Relaxed surfaces of IrCu (P4/nmm)

Miller indices refer to the conventional cell with roughly a = 2.7 Å, c = 21.3 Å. A slab's termination, or an adsorbate's site, needn't be the most stable one. Unless it was free, the lattice is the bulk crystal's, which may come from another functional.

A (001) slab (6 Cu and 6 Ir atoms), relaxed in r2SCAN with the first 8 atoms held:
12
Lattice="2.7125 0 0 0 2.7125 0 0 0 33.7597" pbc="T T F"
Cu 2.034 2.034 10.312
Cu 0.678 0.678 11.882
Cu 2.034 2.034 13.462
Ir 0.678 0.678 15.266
Ir 2.034 2.034 17.128
Ir 0.678 0.678 19.061
Ir 2.034 2.034 21
Ir 0.678 0.678 22.933
Cu 2.034 2.034 7.193
Cu 0.678 0.678 8.712
Ir 2.034 2.034 24.8
Cu 0.678 0.678 26.527

A (001) slab with H added as an adsorbate (24 Cu, 1 H and 24 Ir atoms), relaxed in r2SCAN with the first 36 atoms held:
49
Lattice="5.4249 0 0 0 5.4249 0 0 0 33.7597" pbc="T T F"
Cu 0.678 0.678 5.983
Cu 3.391 0.678 5.983
Cu 0.678 3.391 5.983
Cu 3.391 3.391 5.983
Ir 2.034 2.034 7.71
Ir 4.747 2.034 7.71
Ir 2.034 4.747 7.71
Ir 4.747 4.747 7.71
Ir 0.678 0.678 9.576
Ir 3.391 0.678 9.576
Ir 0.678 3.391 9.576
Ir 3.391 3.391 9.576
Ir 2.034 2.034 11.509
Ir 4.747 2.034 11.509
Ir 2.034 4.747 11.509
Ir 4.747 4.747 11.509
Ir 0.678 0.678 13.449
Ir 3.391 0.678 13.449
Ir 0.678 3.391 13.449
Ir 3.391 3.391 13.449
Ir 2.034 2.034 15.381
Ir 4.747 2.034 15.381
Ir 2.034 4.747 15.381
Ir 4.747 4.747 15.381
Ir 0.678 0.678 17.244
Ir 3.391 0.678 17.244
Ir 0.678 3.391 17.244
Ir 3.391 3.391 17.244
Cu 2.034 2.034 19.048
Cu 4.747 2.034 19.048
Cu 2.034 4.747 19.048
Cu 4.747 4.747 19.048
Cu 0.678 0.678 20.628
Cu 3.391 0.678 20.628
Cu 0.678 3.391 20.628
Cu 3.391 3.391 20.628
Cu 2.045 2.045 22.196
Cu 4.736 2.045 22.196
Cu 2.045 4.736 22.196
Cu 4.736 4.736 22.196
Cu 0.678 0.678 23.745
Cu 3.391 0.678 23.773
Cu 0.678 3.391 23.773
Cu 3.391 3.391 23.852
Cu 2.014 2.014 25.328
Cu 4.767 2.014 25.328
Cu 2.014 4.767 25.328
Cu 4.767 4.767 25.328
H 0.678 0.678 25.686

A (001) slab with H added as an adsorbate (24 Cu, 1 H and 24 Ir atoms), relaxed in r2SCAN with the first 36 atoms held:
49
Lattice="5.4249 0 0 0 5.4249 0 0 0 33.7597" pbc="T T F"
Cu 0.678 0.678 5.983
Cu 3.391 0.678 5.983
Cu 0.678 3.391 5.983
Cu 3.391 3.391 5.983
Ir 2.034 2.034 7.71
Ir 4.747 2.034 7.71
Ir 2.034 4.747 7.71
Ir 4.747 4.747 7.71
Ir 0.678 0.678 9.576
Ir 3.391 0.678 9.576
Ir 0.678 3.391 9.576
Ir 3.391 3.391 9.576
Ir 2.034 2.034 11.509
Ir 4.747 2.034 11.509
Ir 2.034 4.747 11.509
Ir 4.747 4.747 11.509
Ir 0.678 0.678 13.449
Ir 3.391 0.678 13.449
Ir 0.678 3.391 13.449
Ir 3.391 3.391 13.449
Ir 2.034 2.034 15.381
Ir 4.747 2.034 15.381
Ir 2.034 4.747 15.381
Ir 4.747 4.747 15.381
Ir 0.678 0.678 17.244
Ir 3.391 0.678 17.244
Ir 0.678 3.391 17.244
Ir 3.391 3.391 17.244
Cu 2.034 2.034 19.048
Cu 4.747 2.034 19.048
Cu 2.034 4.747 19.048
Cu 4.747 4.747 19.048
Cu 0.678 0.678 20.628
Cu 3.391 0.678 20.628
Cu 0.678 3.391 20.628
Cu 3.391 3.391 20.628
Cu 2.034 2.031 22.188
Cu 4.747 2.064 22.203
Cu 4.747 4.717 22.203
Cu 2.034 4.75 22.188
Cu 0.66 0.678 23.751
Cu 3.409 0.678 23.751
Cu 0.735 3.391 23.812
Cu 3.334 3.391 23.812
Cu 4.747 2.059 25.275
Cu 4.747 4.722 25.275
Cu 2.034 1.977 25.374
Cu 2.034 4.804 25.374
H 2.034 0.678 26.356

A (001) slab with H added as an adsorbate (24 Cu, 1 H and 24 Ir atoms), relaxed in r2SCAN with the first 40 atoms held:
49
Lattice="5.4249 0 0 0 5.4249 0 0 0 33.7597" pbc="T T F"
Cu 2.034 2.034 5.943
Cu 4.747 2.034 5.943
Cu 2.034 4.747 5.943
Cu 4.747 4.747 5.943
Cu 0.678 0.678 7.462
Cu 3.391 0.678 7.462
Cu 0.678 3.391 7.462
Cu 3.391 3.391 7.462
Cu 2.034 2.034 9.062
Cu 4.747 2.034 9.062
Cu 2.034 4.747 9.062
Cu 4.747 4.747 9.062
Cu 0.678 0.678 10.632
Cu 3.391 0.678 10.632
Cu 0.678 3.391 10.632
Cu 3.391 3.391 10.632
Cu 2.034 2.034 12.212
Cu 4.747 2.034 12.212
Cu 2.034 4.747 12.212
Cu 4.747 4.747 12.212
Ir 0.678 0.678 14.016
Ir 3.391 0.678 14.016
Ir 0.678 3.391 14.016
Ir 3.391 3.391 14.016
Ir 2.034 2.034 15.878
Ir 4.747 2.034 15.878
Ir 2.034 4.747 15.878
Ir 4.747 4.747 15.878
Ir 0.678 0.678 17.811
Ir 3.391 0.678 17.811
Ir 0.678 3.391 17.811
Ir 3.391 3.391 17.811
Ir 2.034 2.034 19.75
Ir 4.747 2.034 19.75
Ir 2.034 4.747 19.75
Ir 4.747 4.747 19.75
Ir 0.678 0.678 21.683
Ir 3.391 0.678 21.683
Ir 0.678 3.391 21.683
Ir 3.391 3.391 21.683
Ir 2.045 4.747 23.528
Ir 4.737 4.747 23.528
Ir 2.011 2.034 23.579
Ir 4.77 2.034 23.579
Cu 3.391 0.682 25.277
Cu 3.391 3.387 25.277
Cu 0.678 0.608 25.365
Cu 0.678 3.46 25.365
H 0.678 4.747 26.385

A (001) slab with H added as an adsorbate (24 Cu, 1 H and 24 Ir atoms), relaxed in r2SCAN with the first 40 atoms held:
49
Lattice="5.4249 0 0 0 5.4249 0 0 0 33.7597" pbc="T T F"
Cu 2.034 2.034 5.943
Cu 4.747 2.034 5.943
Cu 2.034 4.747 5.943
Cu 4.747 4.747 5.943
Cu 0.678 0.678 7.462
Cu 3.391 0.678 7.462
Cu 0.678 3.391 7.462
Cu 3.391 3.391 7.462
Cu 2.034 2.034 9.062
Cu 4.747 2.034 9.062
Cu 2.034 4.747 9.062
Cu 4.747 4.747 9.062
Cu 0.678 0.678 10.632
Cu 3.391 0.678 10.632
Cu 0.678 3.391 10.632
Cu 3.391 3.391 10.632
Cu 2.034 2.034 12.212
Cu 4.747 2.034 12.212
Cu 2.034 4.747 12.212
Cu 4.747 4.747 12.212
Ir 0.678 0.678 14.016
Ir 3.391 0.678 14.016
Ir 0.678 3.391 14.016
Ir 3.391 3.391 14.016
Ir 2.034 2.034 15.878
Ir 4.747 2.034 15.878
Ir 2.034 4.747 15.878
Ir 4.747 4.747 15.878
Ir 0.678 0.678 17.811
Ir 3.391 0.678 17.811
Ir 0.678 3.391 17.811
Ir 3.391 3.391 17.811
Ir 2.034 2.034 19.75
Ir 4.747 2.034 19.75
Ir 2.034 4.747 19.75
Ir 4.747 4.747 19.75
Ir 0.678 0.678 21.683
Ir 3.391 0.678 21.683
Ir 0.678 3.391 21.683
Ir 3.391 3.391 21.683
Ir 4.747 2.034 23.543
Ir 2.034 4.747 23.543
Ir 4.747 4.747 23.541
Ir 2.034 2.034 23.596
Cu 0.633 0.633 25.307
Cu 3.436 0.633 25.307
Cu 0.633 3.436 25.307
Cu 3.436 3.436 25.307
H 2.034 2.034 25.369

A (001) slab with CO added as an adsorbate (1 C, 24 Cu, 24 Ir and 1 O atoms), relaxed in r2SCAN with the first 40 atoms held:
50
Lattice="5.4249 0 0 0 5.4249 0 0 0 33.7597" pbc="T T F"
Cu 2.034 2.034 5.943
Cu 4.747 2.034 5.943
Cu 2.034 4.747 5.943
Cu 4.747 4.747 5.943
Cu 0.678 0.678 7.462
Cu 3.391 0.678 7.462
Cu 0.678 3.391 7.462
Cu 3.391 3.391 7.462
Cu 2.034 2.034 9.062
Cu 4.747 2.034 9.062
Cu 2.034 4.747 9.062
Cu 4.747 4.747 9.062
Cu 0.678 0.678 10.632
Cu 3.391 0.678 10.632
Cu 0.678 3.391 10.632
Cu 3.391 3.391 10.632
Cu 2.034 2.034 12.212
Cu 4.747 2.034 12.212
Cu 2.034 4.747 12.212
Cu 4.747 4.747 12.212
Ir 0.678 0.678 14.016
Ir 3.391 0.678 14.016
Ir 0.678 3.391 14.016
Ir 3.391 3.391 14.016
Ir 2.034 2.034 15.878
Ir 4.747 2.034 15.878
Ir 2.034 4.747 15.878
Ir 4.747 4.747 15.878
Ir 0.678 0.678 17.811
Ir 3.391 0.678 17.811
Ir 0.678 3.391 17.811
Ir 3.391 3.391 17.811
Ir 2.034 2.034 19.75
Ir 4.747 2.034 19.75
Ir 2.034 4.747 19.75
Ir 4.747 4.747 19.75
Ir 0.678 0.678 21.683
Ir 3.391 0.678 21.683
Ir 0.678 3.391 21.683
Ir 3.391 3.391 21.683
Ir 2.024 2.024 23.55
Ir 4.757 2.024 23.55
Ir 4.757 4.758 23.55
Ir 2.023 4.758 23.55
Cu 3.39 3.391 25.248
Cu 3.391 0.678 25.275
Cu 0.678 3.391 25.275
Cu 0.677 0.677 25.437
C 0.673 0.686 27.245
O 0.67 0.692 28.385

A (001) slab with CO added as an adsorbate (1 C, 24 Cu, 24 Ir and 1 O atoms), relaxed in r2SCAN with the first 36 atoms held:
50
Lattice="5.4249 0 0 0 5.4249 0 0 0 33.7597" pbc="T T F"
Cu 0.678 0.678 5.983
Cu 3.391 0.678 5.983
Cu 0.678 3.391 5.983
Cu 3.391 3.391 5.983
Ir 2.034 2.034 7.71
Ir 4.747 2.034 7.71
Ir 2.034 4.747 7.71
Ir 4.747 4.747 7.71
Ir 0.678 0.678 9.576
Ir 3.391 0.678 9.576
Ir 0.678 3.391 9.576
Ir 3.391 3.391 9.576
Ir 2.034 2.034 11.509
Ir 4.747 2.034 11.509
Ir 2.034 4.747 11.509
Ir 4.747 4.747 11.509
Ir 0.678 0.678 13.449
Ir 3.391 0.678 13.449
Ir 0.678 3.391 13.449
Ir 3.391 3.391 13.449
Ir 2.034 2.034 15.381
Ir 4.747 2.034 15.381
Ir 2.034 4.747 15.381
Ir 4.747 4.747 15.381
Ir 0.678 0.678 17.244
Ir 3.391 0.678 17.244
Ir 0.678 3.391 17.244
Ir 3.391 3.391 17.244
Cu 2.034 2.034 19.048
Cu 4.747 2.034 19.048
Cu 2.034 4.747 19.048
Cu 4.747 4.747 19.048
Cu 0.678 0.678 20.628
Cu 3.391 0.678 20.628
Cu 0.678 3.391 20.628
Cu 3.391 3.391 20.628
Cu 2.033 2.034 22.193
Cu 4.746 2.034 22.215
Cu 2.033 4.747 22.18
Cu 4.746 4.746 22.193
Cu 0.705 0.649 23.79
Cu 3.359 0.648 23.789
Cu 0.706 3.419 23.789
Cu 3.358 3.42 23.788
Cu 4.742 2.035 25.24
Cu 2.035 2.035 25.299
Cu 4.742 4.744 25.299
Cu 2.033 4.744 25.474
C 1.989 4.772 27.304
O 1.955 4.795 28.443

A (001) slab (24 Cu and 24 Ir atoms), relaxed in HSE06+D4 with the first 40 atoms held:
48
Lattice="5.4249 0 0 0 5.4249 0 0 0 33.7597" pbc="T T F"
Cu 2.034 2.034 5.943
Cu 4.747 2.034 5.943
Cu 2.034 4.747 5.943
Cu 4.747 4.747 5.943
Cu 0.678 0.678 7.462
Cu 3.391 0.678 7.462
Cu 0.678 3.391 7.462
Cu 3.391 3.391 7.462
Cu 2.034 2.034 9.062
Cu 4.747 2.034 9.062
Cu 2.034 4.747 9.062
Cu 4.747 4.747 9.062
Cu 0.678 0.678 10.632
Cu 3.391 0.678 10.632
Cu 0.678 3.391 10.632
Cu 3.391 3.391 10.632
Cu 2.034 2.034 12.212
Cu 4.747 2.034 12.212
Cu 2.034 4.747 12.212
Cu 4.747 4.747 12.212
Ir 0.678 0.678 14.016
Ir 3.391 0.678 14.016
Ir 0.678 3.391 14.016
Ir 3.391 3.391 14.016
Ir 2.034 2.034 15.878
Ir 4.747 2.034 15.878
Ir 2.034 4.747 15.878
Ir 4.747 4.747 15.878
Ir 0.678 0.678 17.811
Ir 3.391 0.678 17.811
Ir 0.678 3.391 17.811
Ir 3.391 3.391 17.811
Ir 2.034 2.034 19.75
Ir 4.747 2.034 19.75
Ir 2.034 4.747 19.75
Ir 4.747 4.747 19.75
Ir 0.678 0.678 21.683
Ir 3.391 0.678 21.683
Ir 0.678 3.391 21.683
Ir 3.391 3.391 21.683
Ir 2.034 2.034 23.488
Ir 4.747 2.034 23.488
Ir 2.034 4.747 23.488
Ir 4.747 4.747 23.488
Cu 0.678 0.678 25.235
Cu 3.391 0.678 25.235
Cu 0.678 3.391 25.235
Cu 3.391 3.391 25.235

A (001) slab with CO added as an adsorbate (1 C, 24 Cu, 24 Ir and 1 O atoms), relaxed in HSE06+D4 with the first 40 atoms held:
50
Lattice="5.4249 0 0 0 5.4249 0 0 0 33.7597" pbc="T T F"
Cu 2.034 2.034 5.943
Cu 4.747 2.034 5.943
Cu 2.034 4.747 5.943
Cu 4.747 4.747 5.943
Cu 0.678 0.678 7.462
Cu 3.391 0.678 7.462
Cu 0.678 3.391 7.462
Cu 3.391 3.391 7.462
Cu 2.034 2.034 9.062
Cu 4.747 2.034 9.062
Cu 2.034 4.747 9.062
Cu 4.747 4.747 9.062
Cu 0.678 0.678 10.632
Cu 3.391 0.678 10.632
Cu 0.678 3.391 10.632
Cu 3.391 3.391 10.632
Cu 2.034 2.034 12.212
Cu 4.747 2.034 12.212
Cu 2.034 4.747 12.212
Cu 4.747 4.747 12.212
Ir 0.678 0.678 14.016
Ir 3.391 0.678 14.016
Ir 0.678 3.391 14.016
Ir 3.391 3.391 14.016
Ir 2.034 2.034 15.878
Ir 4.747 2.034 15.878
Ir 2.034 4.747 15.878
Ir 4.747 4.747 15.878
Ir 0.678 0.678 17.811
Ir 3.391 0.678 17.811
Ir 0.678 3.391 17.811
Ir 3.391 3.391 17.811
Ir 2.034 2.034 19.75
Ir 4.747 2.034 19.75
Ir 2.034 4.747 19.75
Ir 4.747 4.747 19.75
Ir 0.678 0.678 21.683
Ir 3.391 0.678 21.683
Ir 0.678 3.391 21.683
Ir 3.391 3.391 21.683
Ir 2.025 2.025 23.486
Ir 4.756 2.025 23.486
Ir 2.025 4.756 23.486
Ir 4.756 4.756 23.486
Cu 3.391 0.678 25.228
Cu 0.678 3.391 25.228
Cu 3.391 3.391 25.208
Cu 0.678 0.678 25.361
C 0.676 0.682 27.189
O 0.673 0.686 28.322
